Relaxed point defects in TcFeTi2 (P4/mmm)

Each is one defect in a periodic cell, named by the atoms that it adds and removes. Nearby atoms may have rearranged, and its site needn't be the most stable one. Unless it was free, the lattice is the bulk crystal's, which may come from another functional.

One Ti vacancy (Fe16Tc16Ti31, net moment 11.2 μB), relaxed in r2SCAN:
63
Lattice="0 8.5684 -6.1536 8.5684 0 -6.1536 0 -8.5684 -6.1536" pbc="T T T"
Fe 6.446 -2.129 -15.405
Ti 6.42 -0.012 -13.857
Fe 6.455 -6.42 -12.255
Fe 6.434 -2.147 -12.315
Tc 4.262 0.001 -12.311
Fe 2.113 2.149 -12.255
Fe 6.429 2.137 -12.315
Ti 6.421 -4.268 -10.771
Ti 4.274 -2.139 -10.772
Ti 2.086 -0.011 -10.826
Ti 6.421 -0.011 -10.768
Ti 4.29 2.134 -10.774
Ti 6.434 4.289 -10.768
Ti 4.294 6.43 -10.772
Fe 6.437 -6.428 -9.269
Fe 2.122 -2.129 -9.252
Tc 0 0.053 -9.279
Fe 2.131 2.14 -9.269
Tc 0 4.238 -9.257
Fe 2.127 -6.44 -9.205
Tc 0 -4.29 -9.224
Tc 4.284 -4.292 -9.232
Fe 6.443 -2.141 -9.212
Tc 4.278 0.002 -9.237
Fe 6.441 2.128 -9.205
Tc 4.284 4.276 -9.232
Fe 2.125 6.428 -9.212
Ti 4.273 -6.435 -7.694
Ti 2.133 -4.288 -7.695
Ti 6.431 -4.266 -7.688
Ti 0 -2.148 -7.709
Ti 4.284 -2.143 -7.695
Ti 2.148 -0.012 -7.704
Ti 6.454 -0.016 -7.671
Ti 0 2.143 -7.677
Ti 4.295 2.133 -7.694
Ti 2.137 4.302 -7.688
Ti 6.435 4.28 -7.695
Ti 4.284 6.426 -7.695
Ti 2.114 8.552 -7.671
Ti 0 -6.488 -7.621
Ti 0 6.486 -7.64
Tc 4.279 -4.294 -6.157
Fe 6.411 -2.159 -6.155
Fe 2.134 -2.147 -6.162
Tc 0 -0.006 -6.17
Tc 4.306 0.001 -6.158
Fe 2.139 2.137 -6.162
Tc 0 4.299 -6.164
Tc 4.289 4.274 -6.157
Fe 2.157 6.41 -6.155
Tc 0 -4.311 -6.142
Ti 6.482 -0.011 -4.672
Ti 0 6.451 -4.655
Tc 0 -6.452 -4.643
Ti 2.147 -4.268 -4.618
Ti 0 -2.149 -4.607
Ti 2.147 -0.011 -4.614
Ti 0 2.142 -4.594
Ti 4.278 2.134 -4.621
Ti 2.134 4.289 -4.615
Tc 0 0 -3.07
Tc 4.29 0.002 -3.083

One Tc vacancy (Fe16Tc15Ti32, net moment 9.9 μB), relaxed in r2SCAN:
63
Lattice="0 8.5684 -6.1536 8.5684 0 -6.1536 0 -8.5684 -6.1536" pbc="T T T"
Ti 6.422 0 -13.854
Ti 2.106 0 -13.807
Fe 6.427 -2.141 -12.307
Tc 4.267 0 -12.307
Fe 6.427 2.141 -12.307
Ti 6.431 -4.289 -10.769
Ti 4.279 -2.137 -10.769
Ti 2.106 0 -10.807
Ti 6.422 0 -10.76
Ti 4.279 2.137 -10.769
Ti 6.431 4.289 -10.769
Fe 2.133 -6.435 -9.211
Fe 6.435 -6.435 -9.25
Tc 4.284 -4.284 -9.23
Fe 2.133 -2.133 -9.25
Fe 6.435 -2.133 -9.211
Tc 0 0 -9.239
Tc 4.284 0 -9.23
Fe 2.133 2.133 -9.25
Fe 6.435 2.133 -9.211
Tc 4.284 4.284 -9.23
Fe 2.133 6.435 -9.211
Fe 6.435 6.435 -9.25
Ti 0 -6.463 -7.654
Ti 4.279 -6.431 -7.692
Ti 2.137 -4.289 -7.692
Ti 6.431 -4.279 -7.692
Ti 0 -2.146 -7.701
Ti 4.289 -2.137 -7.692
Ti 2.146 0 -7.701
Ti 6.463 0 -7.654
Ti 0 2.146 -7.701
Ti 4.289 2.137 -7.692
Ti 2.137 4.289 -7.692
Ti 6.431 4.279 -7.692
Ti 4.279 6.431 -7.692
Ti 0 6.463 -7.654
Fe 2.16 -6.408 -6.154
Tc 0 -4.301 -6.154
Tc 4.284 -4.284 -6.154
Fe 6.408 -2.16 -6.154
Fe 2.141 -2.141 -6.154
Tc 0 0 -6.154
Tc 4.301 0 -6.154
Fe 2.141 2.141 -6.154
Fe 6.408 2.16 -6.154
Tc 0 4.301 -6.154
Tc 4.284 4.284 -6.154
Fe 2.16 6.408 -6.154
Ti 0 -6.463 -4.654
Ti 6.463 0 -4.654
Ti 0 6.463 -4.654
Ti 2.137 -4.289 -4.615
Ti 0 -2.146 -4.606
Ti 4.289 -2.137 -4.615
Ti 2.146 0 -4.606
Ti 0 2.146 -4.606
Ti 4.289 2.137 -4.615
Ti 2.137 4.289 -4.615
Tc 0 -4.284 -3.077
Tc 0 0 -3.068
Tc 4.284 0 -3.077
Tc 0 4.284 -3.077

One Fe vacancy (Fe15Tc16Ti32, net moment 9.6 μB), relaxed in r2SCAN:
63
Lattice="0 8.5684 -6.1536 8.5684 0 -6.1536 0 -8.5684 -6.1536" pbc="T T T"
Ti 6.425 0.01 -13.851
Fe 6.438 -6.426 -12.307
Tc 4.289 -4.279 -12.307
Tc 8.558 -4.274 -12.307
Fe 2.142 -2.131 -12.307
Fe 6.426 -2.142 -12.307
Tc 4.294 -0.01 -12.307
Tc 8.563 -0.005 -12.307
Fe 6.415 2.142 -12.307
Tc 8.563 4.289 -12.307
Ti 6.427 -8.558 -10.763
Ti 6.427 -4.295 -10.763
Ti 0.01 -2.141 -10.763
Ti 4.274 -2.141 -10.763
Ti 2.142 0.026 -10.766
Ti 6.425 0.01 -10.763
Ti 0.026 2.142 -10.766
Ti 4.258 2.142 -10.766
Ti 2.142 4.258 -10.766
Ti 6.425 4.274 -10.763
Tc 4.277 -8.562 -9.225
Fe 6.426 -6.426 -9.23
Tc 0.007 -4.291 -9.225
Tc 4.277 -4.291 -9.225
Fe 2.142 -2.142 -9.23
Fe 6.426 -2.142 -9.23
Tc 0.007 0.007 -9.236
Tc 4.277 0.007 -9.236
Fe 2.142 2.142 -9.178
Fe 6.426 2.142 -9.23
Tc 0.007 4.277 -9.236
Tc 4.277 4.277 -9.236
Fe 6.426 6.426 -9.23
Ti 2.142 -8.542 -7.695
Ti 0.026 -6.426 -7.695
Ti 4.258 -6.426 -7.695
Ti 2.142 -4.311 -7.695
Ti 6.425 -4.295 -7.698
Ti 0.01 -2.143 -7.698
Ti 4.274 -2.143 -7.698
Ti 2.142 0.013 -7.689
Ti 6.427 0.01 -7.698
Ti 0.013 2.142 -7.689
Ti 4.271 2.142 -7.689
Ti 2.142 4.271 -7.689
Ti 6.427 4.274 -7.698
Ti 4.274 6.427 -7.698
Tc 4.294 -4.274 -6.154
Fe 2.142 -2.154 -6.154
Fe 6.426 -2.142 -6.154
Tc 4.289 -0.005 -6.154
Tc 8.558 -0.01 -6.154
Fe 2.142 2.142 -6.154
Ti 0.01 -2.143 -4.609
Ti 4.274 -2.143 -4.609
Ti 2.142 0.013 -4.618
Ti 0.013 2.142 -4.618
Ti 4.271 2.142 -4.618
Ti 2.142 4.271 -4.618
Fe 2.142 -2.142 -3.077
Tc 0.007 0.007 -3.072
Fe 2.142 2.142 -3.129
Ti 0.01 -2.141 -1.544
